Relaxed structures from a DFT study of an adatom of Ti on free-standing monolayer 2H-WSe2

They can include metastable forms and reference structures, such as a clean host or a free molecule. Learned potentials proposed many of the starting structures, and made any amorphous part.

A slab (Se72TiW36, charge +1, net moment 3 μB), relaxed in HSE06:
109
Lattice="19.7233 0 0 -9.8616 17.0809 0 0 0 19" pbc="T T F"
Se 9.863 1.899 6.948
Se 8.22 4.745 6.947
Se 11.506 4.745 6.947
Se -3.287 7.591 6.949
Se 3.289 7.591 6.949
Se 6.577 7.591 6.948
Se 9.863 7.591 6.947
Se 13.149 7.591 6.948
Se -4.931 10.438 6.949
Se -1.643 10.438 6.948
Se 1.645 10.438 6.948
Se 4.933 10.438 6.949
Se 0.001 13.286 6.948
Se -1.643 16.133 6.949
Se 1.645 16.133 6.949
Se 0.001 1.894 6.987
Se 3.292 1.9 6.959
Se 6.575 1.9 6.954
Se 13.15 1.9 6.954
Se 16.433 1.9 6.959
Se -1.645 4.742 6.96
Se 1.647 4.742 6.96
Se 4.933 4.743 6.954
Se 14.792 4.743 6.954
Se 0.001 7.587 6.953
Se 8.221 10.437 6.954
Se 11.504 10.437 6.954
Se -6.577 13.284 6.96
Se -3.29 13.287 6.953
Se 3.292 13.287 6.953
Se 6.579 13.284 6.96
Se 9.863 13.28 6.959
Se -8.22 16.133 6.987
Se -4.931 16.135 6.96
Se 4.933 16.135 6.96
Se 8.222 16.133 6.987
W 0.001 0 8.644
W 3.302 0.016 8.631
W 6.581 0.002 8.616
W 9.863 0.001 8.611
W 13.144 0.002 8.616
W 16.423 0.016 8.631
W 4.935 2.849 8.622
W 8.221 2.849 8.612
W 11.504 2.849 8.612
W 14.79 2.849 8.622
W 1.665 2.85 8.631
W 18.06 2.85 8.631
W -3.291 5.697 8.616
W 0.001 5.691 8.621
W 3.293 5.697 8.616
W 6.579 5.694 8.612
W 9.863 5.693 8.61
W 13.147 5.694 8.612
W -4.931 8.54 8.611
W -1.644 8.54 8.611
W 1.646 8.54 8.611
W 4.933 8.54 8.611
W 8.22 8.537 8.612
W 11.505 8.537 8.612
W -6.572 11.381 8.616
W -3.287 11.386 8.611
W 0.001 11.387 8.609
W 3.289 11.386 8.611
W 6.574 11.381 8.616
W 9.863 11.383 8.622
W -4.932 14.235 8.621
W -1.642 14.235 8.611
W 1.644 14.235 8.611
W 4.934 14.235 8.621
W 8.226 14.214 8.631
W 11.499 14.214 8.631
Se 0.001 1.941 10.291
Se 3.303 1.907 10.297
Se 6.585 1.9 10.278
Se 9.863 1.899 10.274
Se 13.14 1.9 10.278
Se 16.422 1.907 10.297
Se 8.222 4.746 10.274
Se 11.504 4.746 10.274
Se -1.652 4.761 10.283
Se 1.654 4.761 10.283
Se 4.939 4.752 10.278
Se 14.786 4.752 10.278
Se -3.288 7.597 10.275
Se 0.001 7.596 10.275
Se 3.29 7.597 10.275
Se 6.576 7.591 10.274
Se 9.863 7.588 10.274
Se 13.149 7.591 10.274
Se -4.926 10.434 10.275
Se -1.642 10.439 10.272
Se 1.644 10.439 10.272
Se 4.928 10.434 10.275
Se 8.216 10.428 10.278
Se 11.509 10.428 10.278
Se -6.564 13.269 10.283
Se -3.282 13.282 10.275
Se 0.001 13.284 10.272
Se 3.284 13.282 10.275
Se 6.566 13.269 10.283
Se 9.863 13.267 10.297
Se -8.179 16.11 10.292
Se -4.911 16.132 10.283
Se -1.637 16.131 10.275
Se 1.639 16.131 10.275
Se 4.913 16.132 10.283
Se 8.181 16.11 10.291
Ti 0 0 12.053

A slab (Se72TiW36, charge -1, net moment 5 μB), relaxed in HSE06:
109
Lattice="19.7233 0 0 -9.8616 17.0809 0 0 0 19" pbc="T T F"
Se 3.29 1.936 6.923
Se 6.571 7.593 6.946
Se -3.286 13.284 6.95
Se 9.83 13.264 6.923
Se 0.01 1.874 6.989
Se 6.573 1.905 6.957
Se 9.862 1.898 6.95
Se 13.155 1.898 6.956
Se 16.442 1.894 6.96
Se -1.639 4.734 6.965
Se 1.644 4.741 6.966
Se 4.933 4.747 6.958
Se 8.218 4.746 6.951
Se 11.508 4.743 6.951
Se 14.795 4.739 6.956
Se -3.285 7.588 6.953
Se 0 7.588 6.953
Se 3.286 7.593 6.951
Se 9.86 7.59 6.951
Se 13.149 7.591 6.95
Se -4.932 10.436 6.954
Se -1.644 10.437 6.954
Se 1.644 10.438 6.952
Se 4.929 10.438 6.951
Se 8.217 10.435 6.958
Se 11.498 10.436 6.957
Se -6.577 13.285 6.972
Se 0.001 13.286 6.954
Se 3.29 13.286 6.953
Se 6.578 13.287 6.966
Se -8.193 16.117 7.034
Se -4.932 16.134 6.973
Se -1.642 16.134 6.954
Se 1.648 16.132 6.953
Se 4.943 16.133 6.965
Se 8.244 16.135 6.989
W 6.584 0.007 8.617
W 9.867 0.003 8.612
W 13.149 0.002 8.616
W 16.44 0.014 8.63
W 3.34 0.113 8.631
W 1.676 2.842 8.63
W 11.505 2.845 8.612
W 14.796 2.844 8.62
W 18.07 2.837 8.63
W 4.918 2.85 8.62
W 8.222 2.85 8.612
W 0.001 5.698 8.622
W 3.291 5.702 8.615
W 6.578 5.704 8.611
W 9.863 5.693 8.61
W 13.15 5.694 8.612
W 16.435 5.692 8.616
W -1.641 8.537 8.614
W 1.642 8.54 8.613
W 4.931 8.54 8.611
W 8.21 8.532 8.611
W 11.504 8.535 8.612
W 14.793 8.534 8.612
W -3.285 11.392 8.614
W 0.001 11.386 8.612
W 3.287 11.389 8.613
W 6.569 11.379 8.615
W 9.852 11.397 8.62
W 13.148 11.375 8.617
W 11.434 14.131 8.631
W -4.912 14.223 8.624
W -1.646 14.23 8.614
W 1.648 14.233 8.613
W 4.927 14.231 8.622
W 8.239 14.208 8.63
W 0 0 8.667
Se 0.008 1.93 10.318
Se 3.301 1.943 10.338
Se 6.581 1.906 10.276
Se 9.862 1.898 10.273
Se 13.147 1.899 10.276
Se 16.431 1.9 10.3
Se 8.22 4.748 10.271
Se 11.505 4.744 10.271
Se 14.79 4.746 10.276
Se -1.646 4.751 10.28
Se 1.651 4.758 10.278
Se 4.939 4.754 10.273
Se -3.287 7.591 10.274
Se 0.001 7.596 10.279
Se 3.288 7.597 10.275
Se 6.572 7.593 10.277
Se 9.86 7.588 10.271
Se 13.149 7.59 10.273
Se -4.929 10.432 10.274
Se -1.643 10.437 10.272
Se 1.643 10.438 10.273
Se 4.926 10.434 10.275
Se 8.213 10.426 10.273
Se 11.501 10.428 10.275
Se -6.566 13.268 10.275
Se -3.278 13.28 10.285
Se 0.001 13.285 10.272
Se 3.284 13.282 10.279
Se 6.567 13.272 10.278
Se 9.829 13.251 10.338
Se -8.142 16.088 10.27
Se -4.912 16.133 10.275
Se -1.637 16.134 10.274
Se 1.644 16.131 10.274
Se 4.924 16.131 10.28
Se 8.194 16.109 10.318
Ti -9.813 17.053 12.077

A slab (Se72TiW36, charge -2, net moment 4 μB), relaxed in HSE06:
109
Lattice="19.7233 0 0 -9.8616 17.0809 0 0 0 19" pbc="T T F"
Se 3.286 1.897 7.018
Se 6.569 1.901 7.027
Se 9.862 1.898 7.012
Se 13.155 1.901 7.027
Se 16.438 1.897 7.019
Se -1.642 4.724 7.042
Se 1.643 4.723 7.042
Se 4.931 4.738 7.027
Se 8.217 4.744 7.016
Se 11.507 4.744 7.016
Se 14.793 4.738 7.027
Se -3.284 7.59 7.022
Se 0 7.581 7.021
Se 3.285 7.59 7.023
Se 6.575 7.591 7.012
Se 9.862 7.593 7.016
Se 13.149 7.591 7.012
Se -4.93 10.441 7.022
Se -1.644 10.438 7.021
Se 1.645 10.438 7.021
Se 4.931 10.441 7.023
Se 8.224 10.441 7.027
Se 11.5 10.441 7.027
Se -6.591 13.296 7.041
Se -3.296 13.291 7.021
Se 0 13.286 7.021
Se 3.297 13.29 7.021
Se 6.592 13.296 7.042
Se 9.862 13.287 7.019
Se -4.949 16.142 7.042
Se -1.646 16.131 7.022
Se 1.646 16.131 7.023
Se 4.949 16.142 7.042
Se 0 1.875 7.079
Se -8.239 16.144 7.08
Se 8.239 16.144 7.08
W 3.288 0.044 8.705
W 6.579 0.003 8.683
W 9.862 0.008 8.677
W 13.145 0.003 8.683
W 16.437 0.041 8.705
W 1.681 2.824 8.705
W 4.919 2.839 8.691
W 8.228 2.847 8.677
W 11.496 2.847 8.677
W 14.805 2.84 8.691
W 18.044 2.826 8.705
W 0 5.695 8.693
W 3.292 5.695 8.683
W 6.58 5.701 8.677
W 9.862 5.694 8.674
W 13.144 5.701 8.677
W 16.432 5.696 8.683
W -1.635 8.538 8.68
W 1.636 8.538 8.68
W 4.938 8.536 8.677
W 8.214 8.531 8.677
W 11.51 8.531 8.677
W 14.786 8.536 8.677
W -3.284 11.396 8.68
W 0 11.387 8.679
W 3.285 11.395 8.68
W 6.575 11.382 8.683
W 9.862 11.401 8.691
W 13.149 11.383 8.683
W -4.93 14.234 8.693
W -1.649 14.228 8.68
W 1.65 14.228 8.68
W 4.93 14.234 8.693
W 8.255 14.213 8.705
W 11.47 14.212 8.704
W -0.001 0.002 8.766
Se 6.582 1.902 10.34
Se 9.862 1.899 10.341
Se 13.142 1.902 10.34
Se -1.654 4.749 10.347
Se 1.655 4.748 10.347
Se 4.939 4.748 10.34
Se 8.22 4.746 10.335
Se 11.504 4.746 10.335
Se 14.785 4.749 10.34
Se -3.287 7.596 10.337
Se 0 7.593 10.347
Se 3.288 7.596 10.337
Se 6.576 7.591 10.341
Se 9.862 7.589 10.335
Se 13.148 7.591 10.341
Se -4.927 10.436 10.337
Se -1.643 10.438 10.338
Se 1.644 10.438 10.338
Se 4.927 10.436 10.337
Se 8.219 10.429 10.34
Se 11.505 10.429 10.339
Se -6.576 13.274 10.347
Se -3.286 13.285 10.347
Se 0 13.285 10.338
Se 3.286 13.284 10.347
Se 6.577 13.274 10.347
Se -4.922 16.14 10.347
Se -1.639 16.13 10.337
Se 1.64 16.13 10.337
Se 4.922 16.139 10.347
Se 3.3 1.905 10.397
Se 16.424 1.905 10.396
Se -0.001 1.984 10.449
Se 9.862 13.271 10.395
Se -8.143 16.089 10.447
Se 8.146 16.09 10.446
Ti 0.003 0 11.988

A slab (Se72TiW36, charge +2, net moment 2 μB), relaxed in rev-vdW-DF2:
109
Lattice="19.8263 0 0 -9.9132 17.1701 0 0 0 19" pbc="T T F"
Se 6.608 1.912 7.039
Se 9.913 1.911 7.028
Se 13.218 1.912 7.039
Se 4.96 4.767 7.039
Se 8.262 4.77 7.026
Se 11.564 4.77 7.026
Se 14.866 4.767 7.039
Se -3.307 7.629 7.032
Se 0 7.621 7.039
Se 3.307 7.628 7.032
Se 6.611 7.63 7.028
Se 9.913 7.63 7.026
Se 13.215 7.63 7.028
Se -4.96 10.492 7.032
Se -1.654 10.492 7.029
Se 1.654 10.492 7.029
Se 4.96 10.492 7.032
Se 8.265 10.491 7.039
Se 11.562 10.491 7.039
Se -3.313 13.359 7.039
Se 0 13.357 7.029
Se 3.313 13.359 7.039
Se -1.653 16.22 7.032
Se 1.653 16.22 7.032
Se 0 1.906 7.099
Se 3.309 1.91 7.054
Se 16.517 1.91 7.054
Se -1.657 4.762 7.054
Se 1.657 4.762 7.054
Se 9.913 13.349 7.054
Se -6.618 13.354 7.054
Se 6.618 13.354 7.054
Se -8.263 16.217 7.098
Se -4.961 16.224 7.054
Se 4.961 16.224 7.054
Se 8.263 16.217 7.099
W 6.618 0.006 8.724
W 9.913 0.004 8.713
W 13.208 0.006 8.724
W 4.965 2.867 8.734
W 8.265 2.867 8.714
W 11.561 2.867 8.714
W 14.861 2.867 8.734
W 0 5.718 8.732
W 3.314 5.729 8.724
W 6.615 5.725 8.714
W 9.913 5.723 8.71
W 13.211 5.725 8.714
W 16.512 5.729 8.724
W -1.655 8.584 8.714
W 1.655 8.584 8.714
W 4.96 8.583 8.713
W 8.263 8.579 8.714
W 11.563 8.579 8.714
W 14.866 8.583 8.713
W -3.307 11.445 8.714
W 0 11.447 8.71
W 3.307 11.445 8.714
W 6.609 11.436 8.724
W 9.913 11.437 8.734
W 13.217 11.436 8.724
W -4.961 14.311 8.732
W -1.652 14.311 8.714
W 1.652 14.311 8.714
W 4.961 14.311 8.732
W 0 0 8.776
W 3.327 0.025 8.756
W 16.499 0.025 8.756
W 1.685 2.869 8.755
W 18.141 2.869 8.756
W 8.271 14.276 8.756
W 11.555 14.276 8.756
Se 3.338 1.927 10.441
Se 6.629 1.914 10.407
Se 9.913 1.911 10.397
Se 13.197 1.914 10.407
Se 16.488 1.927 10.441
Se 0 1.979 10.425
Se -1.669 4.801 10.419
Se 1.669 4.801 10.419
Se 4.972 4.784 10.407
Se 8.267 4.773 10.397
Se 11.56 4.773 10.397
Se 14.854 4.784 10.407
Se -3.309 7.641 10.4
Se 0 7.64 10.4
Se 3.309 7.641 10.4
Se 6.611 7.63 10.397
Se 9.913 7.624 10.397
Se 13.215 7.63 10.397
Se -4.951 10.484 10.4
Se -1.651 10.494 10.394
Se 1.651 10.494 10.394
Se 4.951 10.484 10.4
Se 8.256 10.472 10.407
Se 11.57 10.472 10.407
Se -6.59 13.324 10.419
Se 6.59 13.324 10.419
Se 9.913 13.316 10.441
Se -3.296 13.35 10.4
Se 0 13.353 10.394
Se 3.296 13.35 10.4
Se -8.199 16.181 10.425
Se -4.921 16.215 10.419
Se -1.641 16.216 10.4
Se 1.641 16.216 10.4
Se 4.921 16.215 10.419
Se 8.199 16.181 10.425
Ti 19.824 -0.002 11.974

A slab (Se162TiW81, charge +2, net moment 2 μB), relaxed in r2SCAN+rVV10:
244
Lattice="29.6926 0 0 -14.8463 25.7145 0 0 0 19" pbc="T T F"
Se 9.896 1.907 7.042
Se 13.196 1.907 7.028
Se 16.496 1.907 7.028
Se 19.796 1.909 7.04
Se 8.249 4.763 7.044
Se 11.547 4.763 7.03
Se 14.846 4.763 7.025
Se 18.145 4.763 7.03
Se 21.443 4.763 7.044
Se 6.6 7.617 7.042
Se 9.899 7.619 7.03
Se 13.197 7.619 7.024
Se 16.495 7.619 7.024
Se 19.794 7.619 7.03
Se 23.092 7.616 7.04
Se -4.95 10.473 7.034
Se -1.65 10.468 7.037
Se 1.65 10.469 7.04
Se 4.95 10.473 7.034
Se 8.25 10.475 7.028
Se 11.548 10.476 7.025
Se 14.846 10.476 7.024
Se 18.144 10.476 7.025
Se 21.443 10.475 7.028
Se -6.601 13.332 7.027
Se -3.301 13.33 7.027
Se 0 13.329 7.028
Se 3.301 13.33 7.027
Se 6.601 13.332 7.027
Se 9.9 13.333 7.028
Se 13.198 13.333 7.03
Se 16.495 13.333 7.03
Se 19.793 13.333 7.028
Se -8.252 16.191 7.034
Se -4.953 16.191 7.027
Se -1.651 16.19 7.024
Se 1.651 16.19 7.024
Se 4.953 16.191 7.027
Se 8.252 16.191 7.034
Se 11.551 16.19 7.04
Se 14.846 16.189 7.044
Se 18.143 16.19 7.042
Se 0 19.049 7.024
Se -6.605 19.052 7.04
Se -3.303 19.05 7.028
Se 3.303 19.05 7.028
Se 6.606 19.051 7.037
Se -4.955 21.909 7.04
Se -1.652 21.908 7.027
Se 1.652 21.908 7.027
Se 4.955 21.909 7.037
Se -3.301 24.765 7.034
Se 0 24.765 7.027
Se 3.301 24.765 7.034
Se 0 1.904 7.137
Se 3.304 1.908 7.091
Se 6.597 1.909 7.068
Se 23.095 1.909 7.068
Se 26.389 1.907 7.091
Se -1.655 4.754 7.086
Se 1.655 4.754 7.086
Se 4.952 4.759 7.068
Se 24.74 4.759 7.068
Se -3.302 7.614 7.053
Se 0 7.606 7.062
Se 3.302 7.614 7.053
Se -9.903 19.048 7.053
Se 9.903 19.048 7.053
Se 13.201 19.046 7.068
Se 16.492 19.046 7.068
Se -11.557 21.904 7.086
Se -8.259 21.911 7.062
Se 8.259 21.911 7.062
Se 11.557 21.904 7.086
Se 14.846 21.9 7.091
Se -13.197 24.763 7.137
Se -9.902 24.771 7.086
Se -6.602 24.767 7.053
Se 6.602 24.767 7.053
Se 9.902 24.771 7.086
Se 13.197 24.763 7.137
W 6.612 0.006 8.735
W 9.903 0.003 8.709
W 13.198 0.003 8.695
W 16.494 0.003 8.695
W 19.79 0.005 8.707
W 23.081 0.006 8.735
W 4.96 2.864 8.748
W 8.258 2.864 8.717
W 11.552 2.861 8.699
W 14.846 2.86 8.693
W 18.141 2.861 8.699
W 21.435 2.864 8.717
W 24.732 2.864 8.748
W 0 5.712 8.745
W 3.31 5.723 8.735
W 6.609 5.72 8.717
W 9.904 5.718 8.701
W 13.199 5.717 8.692
W 16.494 5.717 8.692
W 19.789 5.718 8.7
W 23.084 5.72 8.717
W 26.382 5.723 8.735
W -1.653 8.572 8.716
W 1.653 8.572 8.716
W 4.954 8.575 8.709
W 8.254 8.574 8.699
W 11.55 8.572 8.692
W 14.846 8.572 8.689
W 18.142 8.572 8.692
W 21.439 8.574 8.699
W 24.737 8.574 8.707
W -3.301 11.428 8.698
W 0 11.428 8.7
W 3.301 11.428 8.698
W 6.602 11.429 8.695
W 9.9 11.427 8.693
W 13.198 11.426 8.692
W 16.495 11.426 8.692
W 19.792 11.427 8.693
W 23.091 11.429 8.695
W -4.951 14.285 8.692
W -1.65 14.285 8.691
W 1.65 14.285 8.691
W 4.951 14.285 8.692
W 8.25 14.283 8.695
W 11.548 14.28 8.699
W 14.846 14.279 8.701
W 18.144 14.28 8.699
W 21.443 14.283 8.695
W -6.6 17.142 8.698
W -3.3 17.143 8.691
W 0 17.143 8.688
W 3.3 17.143 8.691
W 6.6 17.142 8.698
W 9.899 17.136 8.707
W 13.197 17.131 8.717
W 16.495 17.131 8.717
W 19.795 17.137 8.709
W -8.249 19.997 8.716
W -4.95 20.001 8.7
W -1.65 20.001 8.691
W 1.65 20.001 8.691
W 4.95 20.001 8.699
W 8.249 19.997 8.716
W 11.545 19.986 8.735
W 14.846 19.987 8.749
W 18.147 19.986 8.735
W -9.899 22.858 8.745
W -6.596 22.86 8.716
W -3.299 22.859 8.698
W 0 22.859 8.692
W 3.299 22.859 8.698
W 6.596 22.86 8.716
W 9.899 22.858 8.745
W 0 0 8.798
W 3.327 0.023 8.774
W 26.366 0.023 8.774
W 1.683 2.87 8.774
W 28.009 2.87 8.774
W 13.203 22.822 8.774
W 16.49 22.822 8.774
Se 3.337 1.927 10.44
Se 6.629 1.914 10.398
Se 9.915 1.909 10.373
Se 13.202 1.907 10.361
Se 16.49 1.907 10.361
Se 19.778 1.91 10.374
Se 23.063 1.914 10.398
Se 26.356 1.926 10.44
Se 0 1.982 10.424
Se -1.669 4.802 10.416
Se 1.669 4.802 10.416
Se 4.972 4.784 10.398
Se 8.266 4.772 10.378
Se 11.556 4.767 10.363
Se 14.846 4.765 10.358
Se 18.136 4.767 10.363
Se 21.427 4.772 10.378
Se 24.721 4.784 10.398
Se -3.31 7.64 10.385
Se 0 7.638 10.389
Se 3.31 7.64 10.385
Se 6.61 7.632 10.373
Se 9.906 7.625 10.363
Se 13.2 7.621 10.357
Se 16.493 7.621 10.357
Se 19.786 7.625 10.363
Se 23.082 7.631 10.374
Se -4.954 10.485 10.366
Se -1.651 10.487 10.369
Se 1.652 10.487 10.37
Se 4.954 10.485 10.366
Se 8.253 10.48 10.361
Se 11.55 10.475 10.358
Se 14.846 10.473 10.357
Se 18.143 10.475 10.358
Se 21.44 10.48 10.361
Se -6.599 13.333 10.359
Se -3.3 13.337 10.358
Se 0 13.338 10.358
Se 3.3 13.337 10.358
Se 6.599 13.333 10.359
Se 9.897 13.327 10.361
Se 13.196 13.323 10.363
Se 16.496 13.323 10.363
Se 19.796 13.327 10.361
Se -8.243 16.181 10.366
Se -4.946 16.188 10.358
Se -1.649 16.191 10.354
Se 1.649 16.191 10.354
Se 4.946 16.188 10.358
Se 8.243 16.181 10.366
Se 11.543 16.174 10.374
Se 14.846 16.17 10.378
Se 18.151 16.174 10.373
Se -9.885 19.027 10.386
Se -6.591 19.041 10.37
Se -3.295 19.045 10.358
Se 0 19.047 10.354
Se 3.295 19.045 10.358
Se 6.59 19.041 10.369
Se 9.885 19.027 10.385
Se 13.189 19.017 10.398
Se 16.504 19.017 10.399
Se -11.522 21.869 10.416
Se -8.232 21.896 10.389
Se -4.939 21.902 10.37
Se -1.646 21.904 10.358
Se 1.646 21.904 10.358
Se 4.939 21.901 10.369
Se 8.232 21.896 10.389
Se 11.522 21.869 10.416
Se 14.846 21.862 10.44
Se -13.13 24.724 10.424
Se 13.13 24.724 10.424
Se -9.854 24.759 10.416
Se -6.574 24.761 10.385
Se -3.289 24.762 10.366
Se 0 24.762 10.359
Se 3.289 24.762 10.366
Se 6.574 24.761 10.385
Se 9.854 24.759 10.416
Ti 0 0 11.976

A slab (Se72TiW36, charge +1, net moment 3 μB), relaxed in rev-vdW-DF2:
109
Lattice="19.8263 0 0 -9.9132 17.1701 0 0 0 19" pbc="T T F"
Se 3.307 1.909 7.022
Se 6.606 1.911 7.008
Se 9.913 1.909 6.999
Se 13.219 1.91 7.009
Se 16.519 1.909 7.022
Se -1.654 4.757 7.024
Se 1.653 4.757 7.024
Se 4.958 4.766 7.009
Se 8.261 4.769 6.998
Se 11.564 4.769 6.998
Se 14.868 4.765 7.009
Se -3.305 7.628 7.001
Se 0 7.621 7.008
Se 3.305 7.628 7.001
Se 6.61 7.63 6.999
Se 9.913 7.63 6.998
Se 13.216 7.63 6.999
Se -4.959 10.493 7.001
Se -1.654 10.491 7
Se 1.653 10.492 7
Se 4.959 10.493 7.001
Se 8.265 10.493 7.009
Se 11.561 10.493 7.009
Se -6.62 13.359 7.023
Se -3.313 13.359 7.008
Se 0 13.355 7
Se 3.312 13.359 7.008
Se 6.619 13.359 7.023
Se 9.913 13.351 7.022
Se -4.967 16.223 7.023
Se -1.654 16.218 7.001
Se 1.654 16.218 7.001
Se 4.966 16.223 7.024
Se 0 1.882 7.084
Se -8.284 16.229 7.083
Se 8.283 16.229 7.083
W 3.321 0.028 8.722
W 6.616 0.004 8.691
W 9.913 0.002 8.682
W 13.209 0.004 8.691
W 16.505 0.028 8.722
W 1.684 2.862 8.722
W 4.962 2.864 8.701
W 8.264 2.865 8.683
W 11.562 2.865 8.683
W 14.864 2.864 8.701
W 18.141 2.862 8.722
W 0 5.719 8.701
W 3.311 5.728 8.691
W 6.614 5.724 8.683
W 9.913 5.723 8.68
W 13.212 5.724 8.683
W 16.514 5.727 8.691
W -1.654 8.584 8.684
W 1.654 8.584 8.684
W 4.959 8.583 8.682
W 8.262 8.58 8.683
W 11.564 8.58 8.683
W 14.867 8.583 8.682
W -3.306 11.445 8.684
W 0 11.446 8.681
W 3.305 11.445 8.684
W 6.608 11.438 8.691
W 9.913 11.44 8.701
W 13.218 11.438 8.691
W -4.96 14.31 8.701
W -1.652 14.31 8.684
W 1.652 14.31 8.684
W 4.96 14.31 8.701
W 8.276 14.279 8.722
W 11.55 14.28 8.722
W 0 0 8.795
Se 3.332 1.923 10.412
Se 6.624 1.912 10.373
Se 9.913 1.909 10.365
Se 13.202 1.912 10.373
Se 16.494 1.923 10.412
Se 0 2 10.432
Se -1.668 4.794 10.385
Se 1.667 4.794 10.385
Se 4.968 4.78 10.373
Se 8.265 4.772 10.365
Se 11.561 4.771 10.365
Se 14.858 4.78 10.373
Se -3.308 7.638 10.367
Se 0 7.639 10.369
Se 3.308 7.638 10.368
Se 6.61 7.63 10.365
Se 9.913 7.626 10.365
Se 13.216 7.63 10.365
Se -4.952 10.485 10.367
Se -1.651 10.493 10.364
Se 1.651 10.493 10.364
Se 4.952 10.485 10.367
Se 8.257 10.477 10.373
Se 11.569 10.477 10.373
Se -6.595 13.328 10.384
Se 6.594 13.328 10.385
Se 9.913 13.323 10.412
Se -3.298 13.35 10.369
Se 0 13.353 10.364
Se 3.297 13.35 10.369
Se -8.181 16.17 10.431
Se -4.927 16.217 10.384
Se -1.644 16.215 10.367
Se 1.643 16.215 10.367
Se 4.926 16.216 10.384
Se 8.181 16.17 10.43
Ti 9.912 17.167 12.002
